Relaxed point defects in Hg2ZnTe3 (Cc)

Each is one defect in a periodic cell, named by the atoms that it adds and removes. Nearby atoms may have rearranged, and its site needn't be the most stable one. Unless it was free, the lattice is the bulk crystal's, which may come from another functional.

Te in place of one Zn atom (Hg16Te25Zn7, charge +1, atomic moments summing to 0.6 μB), relaxed in r2SCAN+rVV10:
48
Lattice="-6.4551 6.7694 7.3541 -6.4551 -6.7694 7.3541 9.1249 6.7694 7.3439" pbc="T T T"
Te 0.139 1.103 2.769
Hg -1.263 -1.164 3.659
Te -5.136 1.03 6.336
Te -1.092 3.392 6.266
Te -5.498 5.613 6.265
Te 2.778 5.68 6.428
Te -5.173 -3.186 6.483
Te -1.2 -1.228 6.477
Hg -2.449 1.14 7.277
Zn -6.392 -1.034 7.373
Zn 5.22 5.716 7.382
Hg 1.565 3.414 7.455
Te -3.002 5.095 7.628
Te -6.412 -0.919 9.999
Te 5.222 5.803 10.011
Te -2.594 -3.533 10.129
Te -2.427 1.214 10.115
Te -6.467 3.255 10.137
Te 1.298 3.242 10.218
Te 1.493 7.978 10.163
Te -2.49 5.846 10.485
Hg -7.658 -3.289 10.705
Hg -3.743 -1.123 10.923
Zn -7.713 1.125 11.042
Zn 0.022 1.091 11.044
Hg 3.996 3.484 11.005
Zn 3.958 7.859 11.048
Hg -3.827 3.428 11.113
Hg 0.309 5.68 11.132
Zn -3.896 7.979 11.123
Te -7.719 0.885 13.667
Te -0.007 1.018 13.679
Te -3.918 7.78 13.746
Te -0.112 10.294 13.82
Te -3.92 3.548 13.915
Te 0.224 5.637 13.935
Hg 2.627 1.3 14.648
Hg -8.948 3.163 14.646
Hg -5.097 1.139 14.687
Hg -1.219 3.341 14.657
Zn -5.199 5.696 14.701
Hg -1.252 7.89 14.685
Hg 2.525 9.962 14.66
Te -5.179 5.806 17.337
Te -1.257 3.226 17.491
Te -1.074 7.969 17.516
Hg -2.468 5.655 18.093
Hg -6.378 3.481 18.357
